Relaxed structures from a DFT study of interstitial N at the 1/2⟨110⟩ 60° dislocation in Rh (Fm-3m)

They can include metastable forms and reference structures, such as a clean host or a free molecule. Learned potentials proposed many of the starting structures, and made any amorphous part.

The defect in the dipole's cell (NRh630), relaxed in PBEsol with the first 423 atoms held:
631
Lattice="40.6923 0 -0.6684 1.2043 26.2167 0.6924 0 0 8.0214" pbc="T T T"
Rh 39.639 9.877 -0.299
Rh 22.783 5.244 -0.15
Rh 38.204 7.618 -0.202
Rh 35.098 9.699 -0.171
Rh 36.579 11.949 -0.233
Rh 33.527 14.043 -0.163
Rh 33.828 0.95 -0.06
Rh 30.61 3.037 -0.112
Rh 35.337 3.162 -0.056
Rh 27.461 5.187 -0.125
Rh 32.133 5.243 -0.098
Rh 36.815 5.379 -0.078
Rh 24.398 7.395 -0.107
Rh 29.011 7.377 -0.102
Rh 19.806 7.525 -0.113
Rh 33.62 7.463 -0.122
Rh 25.966 9.565 -0.075
Rh 30.534 9.587 -0.102
Rh 21.406 9.667 -0.066
Rh 32.038 11.811 -0.119
Rh 38.6 1.124 0.007
Rh 40.088 3.338 0.003
Rh 2.021 7.829 0.24
Rh 33.509 24.956 0.602
Rh 0.868 5.543 0.703
Rh 35.343 20.712 0.672
Rh 36.815 22.917 0.705
Rh 38.303 25.131 0.701
Rh 2.701 1.299 0.774
Rh 40.088 20.876 0.786
Rh 41.566 23.092 0.764
Rh 7.524 1.367 0.937
Rh 4.237 3.482 0.891
Rh 40.325 14.306 0.942
Rh 38.699 18.637 0.91
Rh 12.33 1.321 1.006
Rh 9.119 3.534 1.036
Rh 40.47 7.722 1.049
Rh 38.845 12.043 1.031
Rh 37.264 16.377 1.008
Rh 13.991 3.427 1.091
Rh 5.761 5.64 1.101
Rh 37.373 9.78 1.11
Rh 35.793 14.118 1.095
Rh 31.446 0.884 1.229
Rh 25.124 5.201 1.198
Rh 29.797 5.202 1.227
Rh 20.435 5.313 1.179
Rh 34.471 5.305 1.249
Rh 15.682 5.508 1.171
Rh 10.679 5.668 1.161
Rh 22.096 7.448 1.227
Rh 26.704 7.371 1.234
Rh 31.317 7.41 1.23
Rh 35.918 7.533 1.186
Rh 17.535 7.624 1.223
Rh 13.092 7.872 1.235
Rh 32.817 9.634 1.207
Rh 34.31 11.87 1.167
Rh 36.211 1.033 1.312
Rh 32.972 3.09 1.255
Rh 37.709 3.246 1.306
Rh 39.172 5.462 1.281
Rh 8.712 7.89 1.279
Rh 28.251 9.561 1.252
Rh 19.139 9.757 1.275
Rh 14.644 9.988 1.295
Rh 10.167 10.113 1.344
Rh 16.198 12.118 1.341
Rh 4.257 7.856 1.431
Rh 5.706 10.07 1.444
Rh 7.198 12.293 1.428
Rh 11.697 12.292 1.371
Rh 13.247 14.443 1.402
Rh 8.709 14.504 1.432
Rh 2.382 25.305 1.436
Rh 2.685 12.212 1.54
Rh 4.172 14.444 1.496
Rh 1.112 16.556 1.548
Rh 5.676 16.668 1.478
Rh 10.244 16.691 1.451
Rh 2.59 18.792 1.498
Rh 7.199 18.879 1.478
Rh 11.812 18.861 1.483
Rh 4.077 21.012 1.474
Rh 8.749 21.069 1.501
Rh 5.6 23.218 1.488
Rh 7.151 25.407 1.544
Rh 1.209 9.975 1.613
Rh 10.326 23.24 1.551
Rh 11.919 25.398 1.622
Rh 34.413 22.821 1.972
Rh 35.906 25.035 1.999
Rh 0.304 1.219 2.051
Rh 1.797 3.434 2.077
Rh 37.731 20.793 2.1
Rh 39.194 23.009 2.075
Rh 40.692 25.222 2.07
Rh 5.11 1.342 2.204
Rh 40.986 18.722 2.196
Rh 9.931 1.367 2.315
Rh 6.673 3.512 2.323
Rh 3.327 5.594 2.303
Rh 41.111 12.137 2.288
Rh 39.531 16.474 2.272
Rh 36.434 18.532 2.334
Rh 14.732 1.227 2.363
Rh 16.392 3.313 2.441
Rh 11.568 3.517 2.406
Rh 39.639 9.877 2.374
Rh 36.579 11.949 2.441
Rh 38.059 14.212 2.351
Rh 35.003 16.28 2.438
Rh 22.783 5.244 2.524
Rh 27.461 5.187 2.549
Rh 18.073 5.403 2.511
Rh 13.223 5.612 2.504
Rh 8.193 5.663 2.482
Rh 38.204 7.618 2.472
Rh 35.098 9.699 2.502
Rh 33.527 14.043 2.511
Rh 33.828 0.95 2.613
Rh 30.61 3.037 2.562
Rh 35.337 3.162 2.617
Rh 32.133 5.243 2.576
Rh 36.815 5.379 2.596
Rh 24.398 7.395 2.567
Rh 29.011 7.377 2.572
Rh 19.806 7.525 2.561
Rh 33.62 7.463 2.552
Rh 15.296 7.746 2.563
Rh 10.905 7.923 2.589
Rh 25.966 9.565 2.599
Rh 30.534 9.587 2.572
Rh 21.406 9.667 2.608
Rh 16.886 9.868 2.619
Rh 32.038 11.811 2.554
Rh 38.6 1.124 2.681
Rh 40.088 3.338 2.677
Rh 6.492 7.859 2.666
Rh 7.936 10.096 2.723
Rh 12.404 10.082 2.652
Rh 13.949 12.223 2.691
Rh 9.446 12.31 2.731
Rh 4.946 12.263 2.812
Rh 6.442 14.485 2.795
Rh 10.978 14.492 2.751
Rh 3.393 16.621 2.843
Rh 7.96 16.694 2.798
Rh 12.528 16.655 2.783
Rh 4.893 18.845 2.82
Rh 9.506 18.885 2.816
Rh 1.739 20.95 2.801
Rh 6.413 21.054 2.822
Rh 3.238 23.165 2.794
Rh 4.764 25.371 2.82
Rh 2.021 7.829 2.913
Rh 3.464 10.04 2.855
Rh 1.901 14.385 2.884
Rh 11.086 21.055 2.852
Rh 7.963 23.243 2.859
Rh 12.687 23.206 2.908
Rh 9.538 25.418 2.928
Rh 14.3 25.339 2.979
Rh 35.343 20.712 3.346
Rh 33.509 24.956 3.276
Rh 2.701 1.299 3.447
Rh 0.868 5.543 3.376
Rh 36.815 22.917 3.379
Rh 41.566 23.092 3.438
Rh 38.303 25.131 3.375
Rh 40.088 20.876 3.459
Rh 7.524 1.367 3.611
Rh 4.237 3.482 3.565
Rh 40.325 14.306 3.616
Rh 38.699 18.637 3.584
Rh 12.33 1.321 3.679
Rh 9.119 3.534 3.71
Rh 40.47 7.722 3.722
Rh 38.845 12.043 3.705
Rh 37.264 16.377 3.682
Rh 13.991 3.427 3.765
Rh 15.682 5.508 3.845
Rh 5.761 5.64 3.775
Rh 10.679 5.668 3.835
Rh 37.373 9.78 3.784
Rh 34.31 11.87 3.84
Rh 35.793 14.118 3.769
Rh 31.446 0.884 3.903
Rh 32.972 3.09 3.929
Rh 25.124 5.201 3.871
Rh 29.797 5.202 3.901
Rh 20.435 5.313 3.852
Rh 34.471 5.305 3.923
Rh 22.096 7.448 3.901
Rh 26.704 7.371 3.908
Rh 31.317 7.41 3.904
Rh 35.918 7.533 3.86
Rh 17.535 7.624 3.897
Rh 13.092 7.872 3.909
Rh 28.251 9.561 3.926
Rh 32.817 9.634 3.881
Rh 19.139 9.757 3.949
Rh 36.211 1.033 3.985
Rh 37.709 3.246 3.98
Rh 39.172 5.462 3.955
Rh 8.712 7.89 3.953
Rh 14.644 9.988 3.969
Rh 10.167 10.113 4.018
Rh 16.198 12.118 4.015
Rh 11.697 12.292 4.044
Rh 4.257 7.856 4.105
Rh 5.706 10.07 4.117
Rh 7.198 12.293 4.102
Rh 13.247 14.443 4.076
Rh 8.709 14.504 4.106
Rh 10.244 16.691 4.125
Rh 4.077 21.012 4.148
Rh 2.382 25.305 4.11
Rh 2.685 12.212 4.213
Rh 4.172 14.444 4.17
Rh 1.112 16.556 4.222
Rh 5.676 16.668 4.152
Rh 2.59 18.792 4.172
Rh 7.199 18.879 4.152
Rh 11.812 18.861 4.156
Rh 8.749 21.069 4.175
Rh 5.6 23.218 4.161
Rh 10.326 23.24 4.225
Rh 7.151 25.407 4.217
Rh 1.209 9.975 4.286
Rh 11.919 25.398 4.295
Rh 34.413 22.821 4.646
Rh 0.304 1.219 4.725
Rh 39.194 23.009 4.749
Rh 35.906 25.035 4.672
Rh 40.692 25.222 4.744
Rh 1.797 3.434 4.751
Rh 37.731 20.793 4.774
Rh 5.11 1.342 4.877
Rh 39.531 16.474 4.946
Rh 40.986 18.722 4.87
Rh 14.732 1.227 5.036
Rh 9.931 1.367 4.989
Rh 6.672 3.512 4.996
Rh 3.327 5.594 4.977
Rh 39.639 9.877 5.048
Rh 41.111 12.137 4.962
Rh 38.059 14.212 5.025
Rh 36.434 18.532 5.008
Rh 16.392 3.313 5.115
Rh 11.568 3.517 5.079
Rh 38.204 7.618 5.146
Rh 36.579 11.949 5.114
Rh 35.003 16.28 5.112
Rh 30.61 3.037 5.236
Rh 22.783 5.244 5.198
Rh 27.461 5.187 5.223
Rh 32.133 5.243 5.25
Rh 18.073 5.403 5.184
Rh 13.223 5.612 5.177
Rh 8.193 5.663 5.156
Rh 24.398 7.395 5.241
Rh 29.011 7.377 5.246
Rh 19.806 7.525 5.234
Rh 33.62 7.463 5.226
Rh 15.296 7.746 5.237
Rh 30.534 9.587 5.246
Rh 35.098 9.699 5.176
Rh 32.038 11.811 5.228
Rh 33.527 14.043 5.185
Rh 33.828 0.95 5.287
Rh 35.337 3.162 5.291
Rh 40.088 3.338 5.35
Rh 36.815 5.379 5.27
Rh 6.492 7.859 5.34
Rh 10.905 7.923 5.263
Rh 25.966 9.565 5.272
Rh 21.406 9.667 5.282
Rh 16.886 9.868 5.293
Rh 12.404 10.082 5.325
Rh 38.6 1.124 5.354
Rh 7.936 10.096 5.397
Rh 13.949 12.223 5.365
Rh 9.446 12.31 5.404
Rh 10.978 14.492 5.425
Rh 3.464 10.04 5.529
Rh 4.946 12.263 5.486
Rh 6.442 14.485 5.469
Rh 3.393 16.621 5.517
Rh 7.96 16.694 5.472
Rh 12.528 16.655 5.456
Rh 4.893 18.845 5.494
Rh 9.506 18.885 5.49
Rh 1.739 20.95 5.475
Rh 6.413 21.054 5.496
Rh 11.086 21.055 5.526
Rh 3.238 23.165 5.468
Rh 7.963 23.243 5.533
Rh 4.764 25.371 5.494
Rh 2.021 7.829 5.587
Rh 1.901 14.385 5.557
Rh 12.687 23.206 5.582
Rh 9.538 25.418 5.602
Rh 14.3 25.339 5.653
Rh 33.509 24.956 5.95
Rh 0.868 5.543 6.05
Rh 35.343 20.712 6.02
Rh 38.303 25.131 6.049
Rh 2.701 1.299 6.121
Rh 40.088 20.876 6.133
Rh 36.815 22.917 6.052
Rh 41.566 23.092 6.112
Rh 4.237 3.482 6.239
Rh 7.524 1.367 6.284
Rh 40.325 14.306 6.29
Rh 38.699 18.637 6.258
Rh 12.33 1.321 6.353
Rh 13.991 3.427 6.438
Rh 9.119 3.534 6.383
Rh 5.761 5.64 6.449
Rh 40.47 7.722 6.396
Rh 38.845 12.043 6.378
Rh 35.793 14.118 6.442
Rh 37.264 16.377 6.356
Rh 25.124 5.201 6.545
Rh 20.435 5.313 6.526
Rh 15.682 5.508 6.518
Rh 10.679 5.668 6.509
Rh 35.918 7.533 6.533
Rh 37.373 9.78 6.457
Rh 34.31 11.87 6.514
Rh 31.446 0.884 6.576
Rh 32.972 3.09 6.603
Rh 29.797 5.202 6.575
Rh 34.471 5.305 6.596
Rh 39.172 5.462 6.629
Rh 22.096 7.448 6.574
Rh 26.704 7.371 6.581
Rh 31.317 7.41 6.577
Rh 17.535 7.624 6.571
Rh 8.712 7.89 6.627
Rh 13.092 7.872 6.583
Rh 28.251 9.561 6.599
Rh 32.817 9.634 6.554
Rh 19.139 9.757 6.622
Rh 14.644 9.988 6.643
Rh 36.211 1.033 6.659
Rh 37.709 3.246 6.654
Rh 10.167 10.113 6.691
Rh 16.198 12.118 6.689
Rh 11.697 12.292 6.718
Rh 4.257 7.856 6.778
Rh 5.706 10.071 6.791
Rh 7.198 12.293 6.775
Rh 4.172 14.444 6.843
Rh 13.247 14.443 6.75
Rh 8.709 14.504 6.78
Rh 5.676 16.668 6.826
Rh 10.244 16.691 6.799
Rh 2.59 18.792 6.846
Rh 7.199 18.879 6.826
Rh 11.812 18.861 6.83
Rh 4.077 21.012 6.821
Rh 8.749 21.069 6.848
Rh 5.6 23.218 6.835
Rh 2.382 25.305 6.784
Rh 2.685 12.212 6.887
Rh 1.112 16.556 6.895
Rh 10.326 23.24 6.898
Rh 7.151 25.407 6.891
Rh 1.209 9.975 6.96
Rh 11.919 25.398 6.969
Rh 34.413 22.821 7.319
Rh 35.906 25.035 7.346
Rh 0.304 1.219 7.398
Rh 1.797 3.434 7.424
Rh 37.731 20.793 7.447
Rh 39.194 23.009 7.422
Rh 40.692 25.222 7.417
Rh 40.986 18.722 7.544
Rh 5.11 1.342 7.551
Rh 41.111 12.137 7.635
Rh 39.531 16.474 7.62
Rh 14.732 1.227 7.71
Rh 9.931 1.367 7.662
Rh 6.672 3.512 7.67
Rh 3.327 5.594 7.651
Rh 38.059 14.212 7.698
Rh 36.434 18.532 7.681
Rh 16.392 3.313 7.788
Rh 11.568 3.517 7.753
Rh 8.193 5.663 7.829
Rh 35.003 16.28 7.785
Rh 18.073 5.403 7.858
Rh 13.223 5.612 7.851
Rh 15.296 7.746 7.911
Rh 10.905 7.924 7.936
Rh 6.492 7.859 8.014
Rh 16.886 9.868 7.967
Rh 12.404 10.082 7.999
Rh 13.949 12.223 8.038
Rh 7.936 10.096 8.07
Rh 9.446 12.31 8.078
Rh 6.442 14.485 8.143
Rh 10.978 14.492 8.1
Rh 7.96 16.694 8.146
Rh 12.528 16.655 8.131
Rh 1.739 20.95 8.149
Rh 3.238 23.165 8.142
Rh 3.464 10.04 8.202
Rh 4.946 12.263 8.16
Rh 1.901 14.385 8.232
Rh 3.393 16.621 8.191
Rh 4.893 18.845 8.168
Rh 9.506 18.885 8.164
Rh 6.413 21.054 8.171
Rh 11.086 21.055 8.2
Rh 7.963 23.243 8.207
Rh 4.764 25.371 8.168
Rh 12.687 23.206 8.256
Rh 14.3 25.339 8.327
Rh 9.538 25.418 8.276
Rh 19.517 1.02 -0.284
Rh 29.059 0.849 -0.165
Rh 24.29 0.852 -0.243
Rh 25.884 3.014 -0.174
Rh 21.158 3.115 -0.209
Rh 27.503 11.746 -0.057
Rh 29.016 13.956 -0.052
Rh 22.964 11.811 -0.027
Rh 24.514 13.959 0.004
Rh 26.052 16.124 0.03
Rh 27.522 18.365 0.093
Rh 23.139 18.376 0.154
Rh 25.542 20.577 0.233
Rh 30.479 20.614 0.287
Rh 27.096 22.712 0.348
Rh 22.183 22.856 0.298
Rh 23.878 24.927 0.374
Rh 28.688 24.887 0.447
Rh 31.985 22.776 0.492
Rh 17.127 1.122 1.041
Rh 26.671 0.834 1.124
Rh 21.911 0.913 1.073
Rh 23.523 3.048 1.143
Rh 18.779 3.211 1.114
Rh 34.196 18.424 1.134
Rh 28.245 3.011 1.192
Rh 31.268 13.988 1.237
Rh 32.751 16.212 1.193
Rh 23.684 9.599 1.267
Rh 25.234 11.761 1.298
Rh 29.77 11.768 1.254
Rh 20.7 11.896 1.32
Rh 26.767 13.94 1.318
Rh 28.284 16.152 1.324
Rh 22.261 14.032 1.358
Rh 17.764 14.256 1.383
Rh 23.813 16.163 1.395
Rh 19.327 16.391 1.428
Rh 14.804 16.588 1.442
Rh 29.738 18.388 1.376
Rh 25.331 18.312 1.452
Rh 20.922 18.525 1.483
Rh 16.399 18.728 1.488
Rh 18.071 20.855 1.541
Rh 13.416 21.011 1.527
Rh 22.901 20.648 1.552
Rh 28.047 20.591 1.571
Rh 19.787 22.956 1.61
Rh 15.045 23.142 1.587
Rh 24.624 22.716 1.652
Rh 29.55 22.745 1.737
Rh 26.278 24.878 1.742
Rh 21.462 25.05 1.687
Rh 16.682 25.251 1.659
Rh 32.904 20.66 1.754
Rh 31.103 24.915 1.851
Rh 24.29 0.852 2.431
Rh 19.517 1.02 2.393
Rh 29.058 0.849 2.508
Rh 25.883 3.014 2.5
Rh 21.157 3.115 2.464
Rh 27.503 11.746 2.617
Rh 22.964 11.811 2.646
Rh 29.016 13.956 2.62
Rh 30.511 16.178 2.604
Rh 31.966 18.393 2.612
Rh 18.445 12.002 2.666
Rh 24.514 13.96 2.679
Rh 20.012 14.14 2.709
Rh 15.509 14.359 2.729
Rh 26.053 16.124 2.702
Rh 21.569 16.269 2.753
Rh 17.072 16.498 2.774
Rh 23.14 18.37 2.783
Rh 27.522 18.362 2.762
Rh 18.675 18.637 2.825
Rh 14.11 18.806 2.823
Rh 25.539 20.567 2.87
Rh 30.486 20.613 2.95
Rh 20.44 20.752 2.869
Rh 15.752 20.943 2.874
Rh 17.413 23.056 2.936
Rh 27.094 22.706 3.024
Rh 22.184 22.858 2.954
Rh 19.069 25.149 3.009
Rh 23.878 24.925 3.05
Rh 28.687 24.885 3.117
Rh 31.986 22.777 3.164
Rh 21.909 0.917 3.746
Rh 17.126 1.122 3.715
Rh 26.67 0.836 3.797
Rh 23.524 3.048 3.816
Rh 18.78 3.21 3.789
Rh 34.194 18.426 3.809
Rh 28.246 3.013 3.865
Rh 23.683 9.6 3.94
Rh 29.77 11.768 3.928
Rh 31.268 13.989 3.911
Rh 32.75 16.212 3.868
Rh 25.233 11.76 3.971
Rh 20.7 11.893 3.992
Rh 26.768 13.935 3.992
Rh 22.259 14.031 4.032
Rh 28.282 16.15 3.997
Rh 29.738 18.388 4.046
Rh 17.762 14.255 4.056
Rh 23.805 16.164 4.07
Rh 19.326 16.387 4.104
Rh 14.806 16.588 4.115
Rh 25.347 18.287 4.103
Rh 22.813 20.683 4.141
Rh 20.913 18.505 4.154
Rh 16.4 18.73 4.162
Rh 28.092 20.588 4.234
Rh 18.102 20.856 4.212
Rh 13.419 21.011 4.201
Rh 24.658 22.73 4.325
Rh 19.799 22.954 4.283
Rh 15.045 23.142 4.261
Rh 16.681 25.251 4.333
Rh 32.891 20.66 4.427
Rh 29.568 22.752 4.407
Rh 26.285 24.881 4.416
Rh 21.465 25.046 4.357
Rh 31.11 24.919 4.524
Rh 24.288 0.854 5.104
Rh 19.519 1.016 5.065
Rh 21.158 3.115 5.138
Rh 29.064 0.854 5.182
Rh 25.884 3.015 5.174
Rh 27.503 11.747 5.291
Rh 22.963 11.812 5.32
Rh 18.445 12.001 5.34
Rh 29.017 13.957 5.295
Rh 30.51 16.179 5.278
Rh 31.964 18.393 5.286
Rh 24.514 13.957 5.352
Rh 20.003 14.119 5.381
Rh 15.509 14.359 5.404
Rh 26.05 16.123 5.377
Rh 21.561 16.25 5.426
Rh 17.072 16.498 5.447
Rh 27.531 18.356 5.435
Rh 23.151 18.377 5.476
Rh 18.671 18.632 5.499
Rh 14.112 18.807 5.497
Rh 15.757 20.943 5.546
N 23.935 20.14 5.568
Rh 25.776 20.564 5.563
Rh 30.473 20.614 5.63
Rh 20.429 20.749 5.556
Rh 22.191 22.877 5.633
Rh 17.415 23.056 5.609
Rh 27.161 22.749 5.702
Rh 23.881 24.929 5.722
Rh 19.069 25.148 5.683
Rh 31.983 22.777 5.839
Rh 28.711 24.904 5.794
Rh 21.909 0.917 6.42
Rh 17.126 1.122 6.388
Rh 26.672 0.837 6.472
Rh 23.524 3.047 6.491
Rh 28.247 3.013 6.54
Rh 18.779 3.21 6.462
Rh 32.75 16.211 6.541
Rh 34.193 18.426 6.483
Rh 23.683 9.6 6.614
Rh 25.233 11.759 6.645
Rh 29.77 11.768 6.602
Rh 31.268 13.989 6.585
Rh 20.7 11.892 6.668
Rh 26.769 13.935 6.666
Rh 22.259 14.031 6.705
Rh 17.763 14.256 6.732
Rh 23.804 16.165 6.743
Rh 28.281 16.15 6.672
Rh 29.737 18.388 6.727
Rh 19.326 16.387 6.775
Rh 14.805 16.588 6.79
Rh 25.349 18.288 6.817
Rh 20.911 18.507 6.834
Rh 16.4 18.729 6.835
Rh 28.083 20.594 6.928
Rh 18.103 20.857 6.892
Rh 13.419 21.011 6.875
Rh 15.045 23.143 6.934
Rh 22.819 20.702 6.993
Rh 24.656 22.739 7.002
Rh 19.798 22.955 6.958
Rh 21.467 25.044 7.038
Rh 16.681 25.251 7.006
Rh 32.89 20.66 7.099
Rh 29.562 22.751 7.09
Rh 26.288 24.884 7.086
Rh 31.106 24.918 7.2
Rh 18.446 12.002 8.015
Rh 30.511 16.178 7.952
Rh 31.965 18.393 7.959
Rh 20.013 14.14 8.055
Rh 15.509 14.359 8.077
Rh 21.57 16.27 8.1
Rh 17.072 16.498 8.122
Rh 18.674 18.637 8.174
Rh 14.11 18.806 8.17
Rh 20.44 20.755 8.242
Rh 15.752 20.943 8.218
Rh 17.414 23.057 8.282
Rh 19.069 25.15 8.357

The defect in the perfect supercell (NRh243), relaxed in PBEsol with the first 33 atoms held:
244
Lattice="20.8401 0 1.3369 11.5778 19.6482 1.3369 0 0 8.0214" pbc="T T T"
Rh 5.403 4.366 1.337
Rh 11.578 6.549 1.337
Rh 6.175 2.183 2.674
Rh 3.087 4.366 2.674
Rh 7.719 4.366 2.674
Rh 23.156 6.549 2.674
Rh 15.437 8.733 2.674
Rh 20.068 8.733 2.674
Rh 16.981 10.916 2.674
Rh 5.403 4.366 4.011
Rh 11.578 6.549 4.011
Rh 20.84 6.549 4.011
Rh 17.753 8.733 4.011
Rh 6.175 2.183 5.348
Rh 3.087 4.366 5.348
Rh 7.719 4.366 5.348
Rh 23.156 6.549 5.348
Rh 15.437 8.733 5.348
Rh 20.068 8.733 5.348
Rh 16.981 10.916 5.348
Rh 5.403 4.366 6.685
Rh 11.578 6.549 6.685
Rh 20.84 6.549 6.685
Rh 17.753 8.733 6.685
Rh 6.175 2.183 8.021
Rh 3.087 4.366 8.021
Rh 7.719 4.366 8.021
Rh 23.156 6.549 8.021
Rh 15.437 8.733 8.021
Rh 20.068 8.733 8.021
Rh 16.981 10.916 8.021
Rh 20.84 6.549 9.358
Rh 17.753 8.733 9.358
Rh 0.011 0.01 0
Rh 2.32 0.002 1.337
Rh 6.945 0.001 1.337
Rh 11.571 0.004 1.337
Rh 16.209 0.059 1.337
Rh 3.86 2.184 1.337
Rh 8.489 2.184 1.337
Rh 13.116 2.193 1.338
Rh 17.758 2.199 1.337
Rh 10.033 4.366 1.337
Rh 14.663 4.374 1.337
Rh 6.947 6.545 1.337
Rh 16.209 6.553 1.337
Rh 8.492 8.724 1.337
Rh 13.123 8.732 1.337
Rh 10.039 10.904 1.336
Rh 14.667 10.914 1.336
Rh 11.584 13.093 1.336
Rh 13.131 15.28 1.336
Rh 0.007 0.006 2.676
Rh 4.632 0 2.674
Rh 9.259 0.002 2.674
Rh 13.886 0.018 2.681
Rh 18.536 0.017 2.672
Rh 1.546 2.185 2.675
Rh 10.803 2.185 2.675
Rh 15.434 2.199 2.678
Rh 20.072 2.189 2.676
Rh 12.347 4.37 2.674
Rh 16.981 4.373 2.674
Rh 21.614 4.369 2.674
Rh 4.631 6.547 2.674
Rh 9.263 6.546 2.673
Rh 13.893 6.552 2.674
Rh 18.524 6.551 2.674
Rh 6.175 8.725 2.674
Rh 10.808 8.727 2.674
Rh 24.697 8.727 2.673
Rh 7.721 10.897 2.676
Rh 12.352 10.912 2.672
Rh 21.608 10.912 2.673
Rh 26.236 10.899 2.672
Rh 27.786 13.038 2.672
Rh 9.267 13.08 2.678
Rh 13.897 13.096 2.672
Rh 18.522 13.097 2.673
Rh 23.143 13.087 2.673
Rh 29.411 15.223 2.67
Rh 10.824 15.281 2.678
Rh 15.441 15.281 2.673
Rh 20.062 15.281 2.673
Rh 24.644 15.262 2.674
N 27.786 16.373 2.672
Rh 12.364 17.467 2.678
Rh 16.981 17.465 2.673
Rh 21.601 17.466 2.674
Rh 26.161 17.522 2.676
Rh 30.927 17.484 2.672
Rh 2.319 0.001 4.011
Rh 6.946 0.001 4.011
Rh 11.569 0.005 4.012
Rh 16.203 0.02 4.013
Rh 3.861 2.184 4.011
Rh 8.489 2.184 4.011
Rh 13.116 2.192 4.011
Rh 17.756 2.193 4.013
Rh 10.034 4.366 4.011
Rh 14.662 4.374 4.011
Rh 19.297 4.37 4.011
Rh 6.947 6.546 4.011
Rh 16.208 6.552 4.011
Rh 8.493 8.723 4.01
Rh 13.123 8.732 4.01
Rh 22.382 8.729 4.01
Rh 10.039 10.906 4.009
Rh 14.667 10.915 4.01
Rh 19.295 10.915 4.011
Rh 23.922 10.908 4.011
Rh 11.586 13.092 4.01
Rh 16.209 13.098 4.01
Rh 20.834 13.096 4.01
Rh 25.459 13.079 4.006
Rh 13.13 15.279 4.01
Rh 17.752 15.281 4.01
Rh 22.367 15.279 4.014
Rh 14.672 17.465 4.011
Rh 19.292 17.466 4.01
Rh 23.909 17.464 4.017
Rh 26.973 15.222 4.072
Rh 28.597 17.524 4.074
Rh 0.007 0.005 5.346
Rh 4.633 0 5.348
Rh 9.257 0.001 5.348
Rh 13.883 0.018 5.348
Rh 18.528 0.005 5.348
Rh 1.546 2.185 5.348
Rh 10.804 2.186 5.348
Rh 15.437 2.193 5.348
Rh 20.07 2.187 5.348
Rh 12.347 4.372 5.348
Rh 16.98 4.372 5.348
Rh 21.613 4.367 5.348
Rh 4.631 6.547 5.348
Rh 9.264 6.545 5.348
Rh 13.892 6.553 5.348
Rh 18.524 6.551 5.348
Rh 6.176 8.726 5.347
Rh 10.809 8.726 5.347
Rh 24.698 8.728 5.347
Rh 7.718 10.905 5.346
Rh 12.352 10.912 5.346
Rh 21.609 10.913 5.347
Rh 26.24 10.905 5.348
Rh 9.272 13.079 5.345
Rh 13.898 13.097 5.346
Rh 18.522 13.098 5.347
Rh 23.147 13.092 5.348
Rh 27.791 13.077 5.347
Rh 10.825 15.278 5.345
Rh 15.442 15.282 5.347
Rh 20.061 15.281 5.347
Rh 24.68 15.28 5.349
Rh 12.357 17.468 5.347
Rh 16.982 17.465 5.347
Rh 21.602 17.467 5.347
Rh 30.892 17.465 5.348
Rh 29.359 15.26 5.376
Rh 26.212 17.487 5.379
Rh 2.321 0.002 6.685
Rh 6.946 0 6.685
Rh 11.568 0.006 6.684
Rh 16.203 0.02 6.683
Rh 3.861 2.184 6.685
Rh 8.489 2.184 6.685
Rh 13.116 2.192 6.686
Rh 17.755 2.193 6.683
Rh 10.034 4.366 6.685
Rh 14.663 4.374 6.685
Rh 19.297 4.37 6.685
Rh 6.947 6.546 6.684
Rh 16.209 6.552 6.685
Rh 8.493 8.723 6.684
Rh 13.122 8.732 6.684
Rh 22.383 8.731 6.684
Rh 10.039 10.905 6.684
Rh 14.666 10.915 6.684
Rh 19.295 10.915 6.684
Rh 23.924 10.911 6.683
Rh 11.586 13.092 6.682
Rh 16.209 13.098 6.684
Rh 20.835 13.097 6.684
Rh 25.467 13.091 6.683
Rh 13.13 15.279 6.684
Rh 17.75 15.281 6.684
Rh 22.375 15.278 6.684
Rh 27.015 15.283 6.683
Rh 14.671 17.465 6.684
Rh 19.291 17.465 6.684
Rh 23.907 17.467 6.685
Rh 28.556 17.462 6.683
Rh 4.633 0.001 8.022
Rh 9.258 0.002 8.022
Rh 13.887 0.016 8.016
Rh 18.536 0.017 8.024
Rh 1.547 2.186 8.022
Rh 10.803 2.185 8.022
Rh 15.434 2.2 8.018
Rh 20.072 2.19 8.02
Rh 12.348 4.37 8.022
Rh 16.98 4.373 8.021
Rh 21.613 4.369 8.022
Rh 4.631 6.547 8.021
Rh 9.263 6.546 8.022
Rh 13.893 6.552 8.022
Rh 18.524 6.551 8.022
Rh 6.175 8.725 8.021
Rh 10.808 8.727 8.021
Rh 24.698 8.728 8.021
Rh 7.721 10.898 8.016
Rh 12.352 10.912 8.02
Rh 21.609 10.913 8.02
Rh 26.239 10.904 8.018
Rh 9.268 13.079 8.012
Rh 13.896 13.096 8.021
Rh 18.523 13.098 8.021
Rh 23.148 13.092 8.018
Rh 27.791 13.077 8.018
Rh 10.823 15.281 8.013
Rh 15.44 15.281 8.021
Rh 20.06 15.281 8.021
Rh 24.68 15.28 8.019
Rh 29.361 15.258 7.988
Rh 12.365 17.467 8.018
Rh 16.98 17.465 8.022
Rh 21.602 17.467 8.022
Rh 26.213 17.485 7.991
Rh 30.892 17.465 8.018
Rh 26.974 15.221 9.292
Rh 28.599 17.523 9.294
Rh 19.298 4.371 9.359
Rh 22.381 8.729 9.358
Rh 19.295 10.915 9.358
Rh 23.923 10.908 9.355
Rh 16.21 13.098 9.357
Rh 20.834 13.096 9.357
Rh 25.458 13.08 9.359
Rh 17.752 15.281 9.358
Rh 22.368 15.278 9.354
Rh 14.671 17.465 9.358
Rh 19.292 17.465 9.358
Rh 23.908 17.464 9.352
